Relaxed crystal structures

MoTe4Br (P-1), relaxed in rev-vdW-DF2:
{"group": "P-1", "cell": {"a": 6.838, "b": 7.845, "c": 7.904, "alpha": 112.38, "beta": 102.79, "gamma": 101.47}, "sites": [["Mo", "2i", 0.2186, 0.5002, 0.4983], ["Te", "2i", 0.0386, 0.3907, 0.7367], ["Te", "2i", 0.1205, 0.8332, 0.6715], ["Te", "2i", 0.3889, 0.3531, 0.188], ["Te", "2i", 0.4613, 0.2604, 0.5688], ["Br", "2i", 0.2568, 0.9018, 0.0849]]}

MoTe4I (P-1), relaxed in rev-vdW-DF2:
{"group": "P-1", "cell": {"a": 6.843, "b": 7.885, "c": 8.406, "alpha": 112.31, "beta": 104.19, "gamma": 100.17}, "sites": [["Mo", "2i", 0.2183, 0.5007, 0.4986], ["Te", "2i", 0.0465, 0.3857, 0.7197], ["Te", "2i", 0.1176, 0.8302, 0.6687], ["Te", "2i", 0.3842, 0.3634, 0.2032], ["Te", "2i", 0.4648, 0.2569, 0.5543], ["I", "2i", 0.2554, 0.8848, 0.0802]]}

MoTe3SeI (P-1), relaxed in rev-vdW-DF2:
{"group": "P-1", "cell": {"a": 6.717, "b": 7.861, "c": 8.158, "alpha": 111.38, "beta": 102.88, "gamma": 101.34}, "sites": [["Mo", "2i", 0.2168, 0.5009, 0.499], ["Se", "2i", 0.03, 0.3837, 0.6987], ["Te", "2i", 0.1215, 0.8303, 0.6725], ["Te", "2i", 0.3895, 0.3731, 0.1964], ["Te", "2i", 0.4559, 0.2522, 0.5551], ["I", "2i", 0.2457, 0.885, 0.0784]]}

MoTe3SeI (P-1), relaxed in rev-vdW-DF2:
{"group": "P-1", "cell": {"a": 6.767, "b": 7.734, "c": 9.481, "alpha": 121.78, "beta": 102.64, "gamma": 100.88}, "sites": [["Mo", "2i", 0.2152, 0.5011, 0.4995], ["Te", "2i", 0.0291, 0.3731, 0.6756], ["Se", "2i", 0.1288, 0.847, 0.6808], ["Te", "2i", 0.3725, 0.3182, 0.2086], ["Te", "2i", 0.4507, 0.2433, 0.5269], ["I", "2i", 0.2459, 0.7838, 0.0698]]}

MgMoTe2Br2 (P3m1), relaxed in rev-vdW-DF2:
{"group": "P3m1", "cell": {"a": 3.647, "c": 13.646}, "sites": [["Mo", "1a", 0, 0, 0], ["Te", "1b", "1/3", "2/3", 0.13], ["Te", "1b", "1/3", "2/3", 0.8701], ["Br", "1a", 0, 0, 0.3826], ["Mg", "1b", "1/3", "2/3", 0.4985], ["Br", "1c", "2/3", "1/3", 0.6144]]}

GeMo2Te5 (P3m1), relaxed in rev-vdW-DF2:
{"group": "P3m1", "cell": {"a": 3.626, "c": 18.661}, "sites": [["Mo", "1a", 0, 0, 0], ["Te", "1b", "1/3", "2/3", 0.0955], ["Te", "1b", "1/3", "2/3", 0.9045], ["Mo", "1b", "1/3", "2/3", 0.372], ["Te", "1a", 0, 0, 0.2765], ["Te", "1a", 0, 0, 0.4675], ["Ge", "1b", "1/3", "2/3", 0.6328], ["Te", "1c", "2/3", "1/3", 0.7227]]}

MoAsTe2 (P-3m1), relaxed in rev-vdW-DF2:
{"group": "P-3m1", "cell": {"a": 3.55, "c": 18.609}, "sites": [["Mo", "2d", "1/3", "2/3", 0.1886], ["Te", "2d", "2/3", "1/3", 0.0914], ["Te", "2d", "2/3", "1/3", 0.2859], ["As", "2d", "1/3", "2/3", 0.4621]]}

GeMoAsTe2 (P-3m1), relaxed in rev-vdW-DF2:
{"group": "P-3m1", "cell": {"a": 3.646, "c": 21.758}, "sites": [["Mo", "2d", "1/3", "2/3", 0.159], ["Te", "2d", "2/3", "1/3", 0.0774], ["Te", "2d", "2/3", "1/3", 0.2406], ["As", "2d", "1/3", "2/3", 0.3884], ["Ge", "2c", 0, 0, 0.4434]]}

Cu2MoTe4 (I-42m), relaxed in rev-vdW-DF2:
{"group": "I-42m", "cell": {"a": 5.73, "c": 11.692}, "sites": [["Mo", "2a", 0, 0, 0], ["Cu", "4c", 0, 0.5, 0], ["Te", "8i", 0.2511, 0.2511, 0.1365]]}

MgMoTe2Cl2 (P3m1), relaxed in rev-vdW-DF2:
{"group": "P3m1", "cell": {"a": 3.571, "c": 13.252}, "sites": [["Mo", "1a", 0, 0, 0], ["Te", "1b", "1/3", "2/3", 0.1358], ["Te", "1b", "1/3", "2/3", 0.8642], ["Cl", "1a", 0, 0, 0.3926], ["Mg", "1b", "1/3", "2/3", 0.4983], ["Cl", "1c", "2/3", "1/3", 0.6041]]}
